Relaxed surfaces of LaPt3Al2 (P6/mmm)

Miller indices refer to the conventional cell with roughly a = 5.6 Å, c = 4.0 Å. A slab's termination, or an adsorbate's site, needn't be the most stable one. Unless it was free, the lattice is the bulk crystal's, which may come from another functional.

A (11-21) slab with OH added as an adsorbate (16 Al, 1 H, 8 La, 1 O and 24 Pt atoms), relaxed in RPBE with the first 35 atoms held:
50
Lattice="6.9735 0 0 0.0709 13.9468 0 0 0 24.9377" pbc="T T F"
Pt 6.881 0.07 7.151
Al 0.181 4.649 7.604
Al 2.433 6.841 7.635
Al 0.149 11.514 7.644
Al 2.457 13.851 7.627
La 4.697 2.372 7.744
La 4.551 9.386 7.717
Pt 1.314 2.271 7.796
Pt 4.761 12.604 7.782
Pt 4.937 5.745 7.872
Pt 1.305 9.063 7.854
Pt 2.315 4.7 8.922
Pt 2.351 11.633 8.908
Pt 3.451 0.036 10.057
La 6.938 0.036 10.057
Al 2.301 2.36 10.057
Pt 6.956 3.522 10.057
Al 4.637 4.685 10.057
Pt 3.487 7.009 10.057
La 6.973 7.009 10.057
Al 2.336 9.334 10.057
Pt 6.991 10.496 10.057
Al 4.673 11.658 10.057
Pt 4.619 2.366 11.219
Pt 4.655 9.339 11.219
Al 4.602 0.048 12.381
Pt 2.283 1.21 12.381
Al 6.938 2.372 12.381
La 2.301 4.696 12.381
Pt 5.788 4.696 12.381
Al 4.637 7.021 12.381
Pt 2.319 8.183 12.381
Al 6.973 9.345 12.381
La 2.336 11.67 12.381
Pt 5.823 11.67 12.381
Pt 6.906 0.122 13.54
Pt 6.928 6.982 13.57
Pt 1.337 2.74 14.488
Pt 0.912 9.498 14.648
Pt 4.282 6.412 14.678
La 4.592 9.385 14.73
Pt 4.581 13.043 14.658
Al 2.152 0.179 14.769
La 4.674 2.339 14.766
Al 6.885 11.875 14.833
Al 6.911 4.799 14.857
Al 2 7.185 14.909
Pt 2.383 11.652 15.303
O 5.746 4.101 16.164
H 5.154 4.772 16.558

A (11-21) slab with OH added as an adsorbate (16 Al, 1 H, 8 La, 1 O and 24 Pt atoms), relaxed in RPBE with the first 35 atoms held:
50
Lattice="6.9735 0 0 0.0709 13.9468 0 0 0 24.9377" pbc="T T F"
Pt 6.881 0.07 7.151
Al 0.181 4.649 7.604
Al 2.433 6.841 7.635
Al 0.149 11.514 7.644
Al 2.457 13.851 7.627
La 4.697 2.372 7.744
La 4.551 9.386 7.717
Pt 1.314 2.271 7.796
Pt 4.761 12.604 7.782
Pt 4.937 5.745 7.872
Pt 1.305 9.063 7.854
Pt 2.315 4.7 8.922
Pt 2.351 11.633 8.908
Pt 3.451 0.036 10.057
La 6.938 0.036 10.057
Al 2.301 2.36 10.057
Pt 6.956 3.522 10.057
Al 4.637 4.685 10.057
Pt 3.487 7.009 10.057
La 6.973 7.009 10.057
Al 2.336 9.334 10.057
Pt 6.991 10.496 10.057
Al 4.673 11.658 10.057
Pt 4.619 2.366 11.219
Pt 4.655 9.339 11.219
Al 4.602 0.048 12.381
Pt 2.283 1.21 12.381
Al 6.938 2.372 12.381
La 2.301 4.696 12.381
Pt 5.788 4.696 12.381
Al 4.637 7.021 12.381
Pt 2.319 8.183 12.381
Al 6.973 9.345 12.381
La 2.336 11.67 12.381
Pt 5.823 11.67 12.381
Pt 7.003 6.972 13.367
Pt 6.919 0.07 13.542
Pt 0.954 2.69 14.578
Pt 4.317 6.005 14.573
Pt 1.06 9.388 14.63
Pt 4.573 13.04 14.65
La 4.789 2.324 14.728
La 4.479 9.299 14.684
Al 2.155 0.22 14.787
Al 6.87 11.759 14.791
Al 6.882 4.97 14.959
Al 2.013 6.974 15.032
Pt 2.371 11.643 15.292
O 0.965 5.937 16.278
H 1.507 5.329 16.813

A (11-21) slab (16 Al, 8 La and 24 Pt atoms), relaxed in RPBE with the first 35 atoms held:
48
Lattice="6.9735 0 0 0.0709 13.9468 0 0 0 24.9377" pbc="T T F"
Pt 6.881 0.07 7.151
Al 0.181 4.649 7.604
Al 2.433 6.841 7.635
Al 0.149 11.514 7.644
Al 2.457 13.851 7.627
La 4.697 2.372 7.744
La 4.551 9.386 7.717
Pt 1.314 2.271 7.796
Pt 4.761 12.604 7.782
Pt 4.937 5.745 7.872
Pt 1.305 9.063 7.854
Pt 2.315 4.7 8.922
Pt 2.351 11.633 8.908
Pt 3.451 0.036 10.057
La 6.938 0.036 10.057
Al 2.301 2.36 10.057
Pt 6.956 3.522 10.057
Al 4.637 4.685 10.057
Pt 3.487 7.009 10.057
La 6.973 7.009 10.057
Al 2.336 9.334 10.057
Pt 6.991 10.496 10.057
Al 4.673 11.658 10.057
Pt 4.619 2.366 11.219
Pt 4.655 9.339 11.219
Al 4.602 0.048 12.381
Pt 2.283 1.21 12.381
Al 6.938 2.372 12.381
La 2.301 4.696 12.381
Pt 5.788 4.696 12.381
Al 4.637 7.021 12.381
Pt 2.319 8.183 12.381
Al 6.973 9.345 12.381
La 2.336 11.67 12.381
Pt 5.823 11.67 12.381
Pt 6.926 0.071 13.532
Pt 6.959 7.007 13.515
Pt 0.994 2.636 14.587
Pt 4.345 5.969 14.571
Pt 0.991 9.434 14.641
La 4.753 2.296 14.744
La 4.585 9.326 14.705
Pt 4.589 13.042 14.656
Al 2.158 0.19 14.79
Al 6.847 4.861 14.795
Al 2.122 7.06 14.829
Al 6.891 11.797 14.811
Pt 2.398 11.635 15.289

A (20-21) slab (16 Al, 8 La and 24 Pt atoms), relaxed in RPBE with the first 22 atoms held:
48
Lattice="9.8369 0 0 -3.3125 10.9255 0 0 0 24.054" pbc="T T F"
Al 6.524 4.961 10.625
Al 4.868 10.423 10.625
Pt -0.025 1.484 10.975
Pt -0.853 4.215 10.975
Pt 4.065 4.215 10.975
Pt -1.681 6.946 10.975
Pt -2.509 9.678 10.975
Pt 2.409 9.678 10.975
Al 1.606 3.469 11.326
Al -0.05 8.932 11.326
La 6.524 1.978 12.027
La 4.868 7.441 12.027
Al 1.606 0.487 12.728
Al -0.05 5.95 12.728
Pt 3.237 2.473 13.079
Pt 2.409 5.204 13.079
Pt 7.327 5.204 13.079
Pt 1.581 7.935 13.079
Pt 0.753 10.667 13.079
Pt 5.671 10.667 13.079
Al 4.868 4.458 13.429
Al 3.212 9.921 13.429
La 0.114 0.048 8.079
Al 1.894 9.562 8.419
Al 3.428 4.001 8.451
Pt 6.81 0.609 8.915
Pt 1.165 3.026 8.911
Pt 4.304 8.744 8.916
Pt -0.579 9.121 8.904
Al 8.328 2.709 9.083
Pt 5.743 3.063 9.103
Pt 4.753 6.12 9.129
Al 6.733 7.849 9.12
La 1.54 6.427 9.792
La 3.443 1.045 9.923
La -1.888 8.374 14.131
La 0.016 2.992 14.262
Al 4.659 1.57 14.934
Pt 6.639 3.299 14.925
Pt 5.65 6.356 14.951
Al 3.064 6.71 14.972
Pt 2.134 0.298 15.15
Pt 7.089 0.675 15.138
Pt 0.39 6.393 15.143
Pt 4.583 8.81 15.139
Al 7.964 5.418 15.603
Al 6.186 10.782 15.635
La 1.441 9.371 15.975

A (20-21) slab with OH added as an adsorbate (16 Al, 1 H, 8 La, 1 O and 24 Pt atoms), relaxed in RPBE with the first 27 atoms held:
50
Lattice="9.8369 0 0 -3.3125 10.9255 0 0 0 24.054" pbc="T T F"
La 0.114 0.048 6.829
Al 3.428 4.001 7.201
Al 1.894 9.562 7.169
Pt 6.81 0.609 7.665
Pt 1.165 3.026 7.661
Pt 4.304 8.744 7.666
Pt -0.579 9.121 7.654
Al 8.328 2.709 7.833
Pt 5.743 3.063 7.853
Pt 4.753 6.12 7.879
Al 6.733 7.849 7.87
La 1.54 6.427 8.542
La 3.443 1.045 8.673
Al 6.524 4.961 9.375
Al 4.868 10.423 9.375
Pt -0.025 1.484 9.725
Pt -0.853 4.215 9.725
Pt 4.065 4.215 9.725
Pt -1.681 6.946 9.725
Pt -2.509 9.678 9.725
Pt 2.409 9.678 9.725
Al 1.606 3.469 10.076
Al -0.05 8.932 10.076
La 6.524 1.978 10.777
La 4.868 7.441 10.777
Al 1.606 0.487 11.478
Al -0.05 5.95 11.478
Pt 2.405 5.246 11.734
Pt 3.219 2.463 11.783
Pt 7.301 5.177 11.786
Pt 5.67 10.691 11.834
Pt 1.572 7.95 11.934
Pt 0.726 10.655 11.953
Al 3.198 9.911 12.077
Al 4.75 4.425 12.375
La 0.1 3.028 13.051
La -1.694 8.446 13.19
Al 4.566 1.598 13.735
Pt 6.58 3.291 13.689
Pt 5.69 6.355 13.709
Al 3.108 6.671 13.707
Pt 7.019 0.673 13.824
Pt 4.648 8.814 13.805
Pt 1.91 0.764 13.89
Pt 0.47 6.045 13.862
Al 7.964 5.345 14.319
Al 6.081 10.886 14.382
La 1.697 9.39 14.887
O -0.547 8.985 15.302
H -1.049 9.794 15.561

A (20-21) slab with OH added as an adsorbate (16 Al, 1 H, 8 La, 1 O and 24 Pt atoms), relaxed in RPBE with the first 27 atoms held:
50
Lattice="9.8369 0 0 -3.3125 10.9255 0 0 0 24.054" pbc="T T F"
La 0.114 0.048 6.829
Al 3.428 4.001 7.201
Al 1.894 9.562 7.169
Pt 6.81 0.609 7.665
Pt 1.165 3.026 7.661
Pt 4.304 8.744 7.666
Pt -0.579 9.121 7.654
Al 8.328 2.709 7.833
Pt 5.743 3.063 7.853
Pt 4.753 6.12 7.879
Al 6.733 7.849 7.87
La 1.54 6.427 8.542
La 3.443 1.045 8.673
Al 6.524 4.961 9.375
Al 4.868 10.423 9.375
Pt -0.025 1.484 9.725
Pt -0.853 4.215 9.725
Pt 4.065 4.215 9.725
Pt -1.681 6.946 9.725
Pt -2.509 9.678 9.725
Pt 2.409 9.678 9.725
Al 1.606 3.469 10.076
Al -0.05 8.932 10.076
La 6.524 1.978 10.777
La 4.868 7.441 10.777
Al 1.606 0.487 11.478
Al -0.05 5.95 11.478
Pt 2.358 5.194 11.796
Pt 7.319 5.221 11.796
Pt 5.696 10.598 11.807
Pt 3.179 2.444 11.899
Pt 1.613 7.943 11.858
Pt 0.754 10.67 11.997
Al 3.193 9.955 12.078
Al 4.737 4.411 12.373
La -1.869 8.357 12.877
La -0.026 2.96 13.03
Pt 7.229 0.783 13.714
Pt 6.647 3.348 13.677
Pt 5.629 6.349 13.717
Al 3.032 6.658 13.74
Al 4.706 1.616 13.773
Pt 4.477 8.794 13.832
Pt 1.885 0.201 13.875
Pt 0.384 6.337 13.888
Al 7.948 5.44 14.367
Al 6.071 10.666 14.448
La 1.51 9.448 14.774
O 4.454 0.893 15.494
H 5.11 1.315 16.08

A (20-21) slab (16 Al, 8 La and 24 Pt atoms), relaxed in RPBE with the first 27 atoms held:
48
Lattice="9.8369 0 0 -3.3125 10.9255 0 0 0 24.054" pbc="T T F"
La 0.114 0.048 6.829
Al 3.428 4.001 7.201
Al 1.894 9.562 7.169
Pt 6.81 0.609 7.665
Pt 1.165 3.026 7.661
Pt 4.304 8.744 7.666
Pt -0.579 9.121 7.654
Al 8.328 2.709 7.833
Pt 5.743 3.063 7.853
Pt 4.753 6.12 7.879
Al 6.733 7.849 7.87
La 1.54 6.427 8.542
La 3.443 1.045 8.673
Al 6.524 4.961 9.375
Al 4.868 10.423 9.375
Pt -0.025 1.484 9.725
Pt -0.853 4.215 9.725
Pt 4.065 4.215 9.725
Pt -1.681 6.946 9.725
Pt -2.509 9.678 9.725
Pt 2.409 9.678 9.725
Al 1.606 3.469 10.076
Al -0.05 8.932 10.076
La 6.524 1.978 10.777
La 4.868 7.441 10.777
Al 1.606 0.487 11.478
Al -0.05 5.95 11.478
Pt 3.182 2.454 11.828
Pt 2.369 5.202 11.796
Pt 7.323 5.173 11.796
Pt 1.629 7.945 11.841
Pt 0.765 10.664 11.873
Pt 5.689 10.719 11.859
Al 3.231 9.941 12.066
Al 4.757 4.405 12.37
La -1.863 8.388 12.895
La 0.034 2.987 13.018
Al 4.631 1.583 13.698
Pt 6.64 3.291 13.687
Pt 5.664 6.36 13.693
Al 3.073 6.677 13.723
Pt 4.557 8.809 13.83
Pt 2.102 0.308 13.905
Pt 7.042 0.647 13.863
Pt 0.403 6.386 13.885
Al 7.972 5.421 14.326
Al 6.154 10.775 14.396
La 1.509 9.377 14.709
